Relaxed surfaces of WNi6Al (P4/mmm)

Miller indices refer to the conventional cell with roughly a = 3.6 Å, c = 7.1 Å. A slab's termination, or an adsorbate's site, needn't be the most stable one. Unless it was free, the lattice is the bulk crystal's, which may come from another functional.

A (112) slab with S added as an adsorbate (Al4Ni24SW4), relaxed in RPBE with the first 16 atoms held:
33
Lattice="5.1377 0 0 0 8.8824 0 0 0 21.0409" pbc="T T F"
Al 0 2.94 6.08
Ni 1.293 5.193 6.127
Ni 3.844 5.193 6.127
Ni 0 7.406 6.107
Ni 1.301 0.725 6.163
Ni 3.836 0.725 6.163
Ni 2.569 2.93 6.21
W 2.569 7.439 6.273
W 0 5.92 8.094
Al 2.569 1.445 8.183
Ni 0 1.478 8.222
Ni 2.569 5.9 8.237
Ni 1.267 8.118 8.241
Ni 3.87 8.118 8.241
Ni 1.288 3.718 8.251
Ni 3.85 3.718 8.251
Ni 1.283 2.214 10.327
Ni 3.854 2.214 10.327
Ni 0 4.437 10.257
Ni 1.277 6.617 10.277
Ni 3.86 6.617 10.277
Ni 2.569 8.857 10.325
Al 0 0 10.353
W 2.569 4.41 10.432
Ni 0 7.357 12.321
Ni 1.314 0.678 12.386
Ni 3.824 0.678 12.386
W 0 2.939 12.373
Ni 2.569 2.961 12.398
Ni 1.272 5.141 12.406
Ni 3.866 5.141 12.406
Al 2.569 7.355 12.415
S 0 1.348 14.063

A (112) slab with S added as an adsorbate (Al4Ni24SW4), relaxed in RPBE with the first 16 atoms held:
33
Lattice="5.1377 0 0 0 8.8824 0 0 0 21.0409" pbc="T T F"
Al 0 2.94 6.08
Ni 1.293 5.193 6.127
Ni 3.844 5.193 6.127
Ni 0 7.406 6.107
Ni 1.301 0.725 6.163
Ni 3.836 0.725 6.163
Ni 2.569 2.93 6.21
W 2.569 7.439 6.273
W 0 5.92 8.094
Al 2.569 1.445 8.183
Ni 0 1.478 8.222
Ni 2.569 5.9 8.237
Ni 1.267 8.118 8.241
Ni 3.87 8.118 8.241
Ni 1.288 3.718 8.251
Ni 3.85 3.718 8.251
Al 0.014 0.001 10.341
Ni 1.277 2.222 10.333
Ni 3.834 2.207 10.31
Ni 0.009 4.435 10.271
Ni 1.286 6.612 10.273
Ni 3.861 6.615 10.279
Ni 2.557 8.857 10.318
W 2.58 4.392 10.438
Ni 3.907 0.688 12.333
Ni 0.016 7.385 12.308
Ni 1.361 0.669 12.419
W 5.102 2.973 12.374
Ni 1.285 5.179 12.379
Ni 3.872 5.166 12.398
Al 2.587 7.379 12.429
Ni 2.638 2.884 12.489
S 1.18 2.086 14.114

A (001) slab with S added as an adsorbate (Al4Ni24SW4), relaxed in RPBE with the first 24 atoms held:
33
Lattice="3.6329 3.6329 0 -3.6329 3.6329 0 0 0 27.4077" pbc="T T F"
Al 0 0 6.07
Al 0 3.633 6.07
Ni -1.816 1.816 6.182
Ni 1.816 1.816 6.182
Ni 0 1.816 7.937
Ni -1.816 3.633 7.937
Ni 1.816 3.633 7.937
Ni 0 5.449 7.937
W 0 0 9.743
Ni -1.816 1.816 9.743
Ni 1.816 1.816 9.743
W 0 3.633 9.743
Ni 0 1.816 11.542
Ni -1.816 3.633 11.542
Ni 1.816 3.633 11.542
Ni 0 5.449 11.542
Al 0 0 13.366
Ni -1.816 1.816 13.366
Ni 1.816 1.816 13.366
Al 0 3.633 13.366
Ni 0 1.816 15.19
Ni -1.816 3.633 15.19
Ni 1.816 3.633 15.19
Ni 0 5.449 15.19
Ni 1.817 1.817 16.878
W 0 0 17.019
Ni -1.816 1.816 17.048
W 0 3.633 17.019
Ni 0.026 1.817 18.772
Ni 1.817 3.607 18.772
Ni -1.816 3.659 18.772
Ni -0.026 5.449 18.772
S 1.817 1.817 20.129

A (001) slab with S added as an adsorbate (Al4Ni24SW4), relaxed in RPBE with the first 24 atoms held:
33
Lattice="3.6329 3.6329 0 -3.6329 3.6329 0 0 0 27.4077" pbc="T T F"
Ni 0 1.816 6.18
Ni -1.816 3.633 6.18
Ni 1.816 3.633 6.18
Ni 0 5.449 6.18
W 0 0 7.861
W 0 3.633 7.861
Ni -1.816 1.816 7.959
Ni 1.816 1.816 7.959
Ni 0 1.816 9.718
Ni -1.816 3.633 9.718
Ni 1.816 3.633 9.718
Ni 0 5.449 9.718
Al 0 0 11.542
Ni -1.816 1.816 11.542
Ni 1.816 1.816 11.542
Al 0 3.633 11.542
Ni 0 1.816 13.366
Ni -1.816 3.633 13.366
Ni 1.816 3.633 13.366
Ni 0 5.449 13.366
W 0 0 15.165
Ni -1.816 1.816 15.165
Ni 1.816 1.816 15.165
W 0 3.633 15.165
Ni 0 1.816 16.922
Ni -1.816 3.633 16.95
Ni 1.816 3.633 16.95
Ni 0 5.449 16.99
Ni -1.811 5.449 18.733
Ni 1.811 5.449 18.733
Al 0 3.683 18.846
Al 0 7.216 18.846
S 0 1.816 20.305
